Crystal record: AgSn2AsBr2 (P-6m2)

AgSn2AsBr2 was modelled from KSn2AsBr2 (P-6m2; itself a randomly generated crystal) by replacing K by Ag.

Method
GPAW relaxed the cell in PBEsol, with GPAW's PBE PAW data sets, plane waves to 550 eV, Gaussian smearing of 0.1 eV. A copy was also relaxed with the machine-learned potential SevenNet-l3i5.

Computing times, on virtual CPUs of a shared server
Method | k-points | One run
PBEsol (GPAW) | 10×10×3 | 1.7 min on 2 CPUs
SevenNet-l3i5 | n/a | under 1 s on 1 CPU
One run is the wall time to compute the 6-atom cell from scratch, at fixed geometry with those k-points, plus any analysis of its bands, orbitals and charges, which differs between methods.

A machine-learned potential finds that this structure, once disturbed, distorts and gains at least 43 meV per atom. The density of states is a broadened average over interpolated bands, and can be 20% or more from the value at the Fermi level itself. The formation energy's elemental references include the Br2 molecule.

Structure
data_AgSn2AsBr2
_symmetry_space_group_name_H-M 'P-6m2'
_symmetry_Int_Tables_number 187
_cell_length_a 3.972
_cell_length_b 3.972
_cell_length_c 11.512
_cell_angle_alpha 90
_cell_angle_beta 90
_cell_angle_gamma 120
loop_
_atom_site_label
_atom_site_fract_x
_atom_site_fract_y
_atom_site_fract_z
Ag1 0.6667 0.3333 0.5
As1 0.3333 0.6667 0
Br1 0 0 0.3499
Sn1 0.6667 0.3333 0.1498

Properties
Property | Method and value
Formation energy (eV/atom) | PBEsol gives −0.313, SevenNet-l3i5 gives −0.297
Volume per atom (Å³) | PBEsol gives 26.22, SevenNet-l3i5 gives 28.66
Density of states at E_F (states/eV per atom) | PBEsol gives 0.13
Highest phonon at Γ (cm⁻¹) | PBEsol gives 162, SevenNet-l3i5 gives 144

It has no band gap in PBEsol, and the states at the Fermi level are mainly Sn p and Br p.

Stability
At 0 K, PBEsol finds it unstable against strain.